Relaxed surfaces of BaBe2As2 (P-3m1)

Miller indices refer to the conventional cell with roughly a = 4.0 Å, c = 7.5 Å. A slab's termination, or an adsorbate's site, needn't be the most stable one. Unless it was free, the lattice is the bulk crystal's, which may come from another functional.

A (01-11) slab (10 As, 5 Ba and 10 Be atoms), relaxed in r2SCAN+rVV10:
25
Lattice="3.986 0 0 -1.993 8.1984 0 0 0 30.0884" pbc="T T F"
Be 1.993 4.518 8.617
Ba 1.993 8.032 8.555
As 0 5.584 8.732
As 1.993 2.384 8.885
Be 0 3.408 9.741
Be 0 6.083 11.088
As 1.993 7.133 11.777
Ba 1.993 1.416 11.918
As 0 3.962 12.029
Be 1.993 5.014 12.776
Be 1.993 7.55 14.165
As 1.993 0.372 14.967
Ba 0 2.907 15.044
As 1.993 5.442 15.121
Be 0 6.462 15.923
Be 1.993 0.8 17.312
As 0 1.852 18.059
Ba 1.993 4.398 18.17
As 0 6.88 18.312
Be 1.993 7.929 19.001
Be 0 2.406 20.347
As 1.993 3.43 21.204
As 0 0.23 21.356
Be 1.993 1.296 21.472
Ba 0 5.98 21.533

A (11-20) slab (12 As, 6 Ba and 12 Be atoms), relaxed in r2SCAN+rVV10:
30
Lattice="6.904 0 0 0 7.4362 0 0 0 25.7651" pbc="T T F"
Ba 0 0 7.581
As 2.293 2.303 7.915
As 4.611 5.134 7.915
Be 4.368 3.033 8.408
Be 2.536 4.403 8.408
Ba 3.452 0 9.763
As 5.808 2.177 9.886
Be 1.157 2.868 9.906
Be 5.747 4.568 9.906
As 1.096 5.259 9.886
Ba 0 0 11.926
As 2.292 2.269 11.884
Be 4.591 2.849 11.907
Be 2.313 4.587 11.907
As 4.612 5.167 11.884
Ba 3.452 0 13.839
As 5.744 2.269 13.881
Be 1.139 2.849 13.858
Be 5.765 4.587 13.858
As 1.16 5.167 13.881
As 2.356 2.177 15.879
Be 4.609 2.868 15.859
Be 2.295 4.568 15.859
As 4.548 5.259 15.879
Ba 0 0 16.002
Be 0.916 3.033 17.357
Be 5.988 4.403 17.357
As 5.745 2.303 17.85
As 1.159 5.134 17.85
Ba 3.452 0 18.184
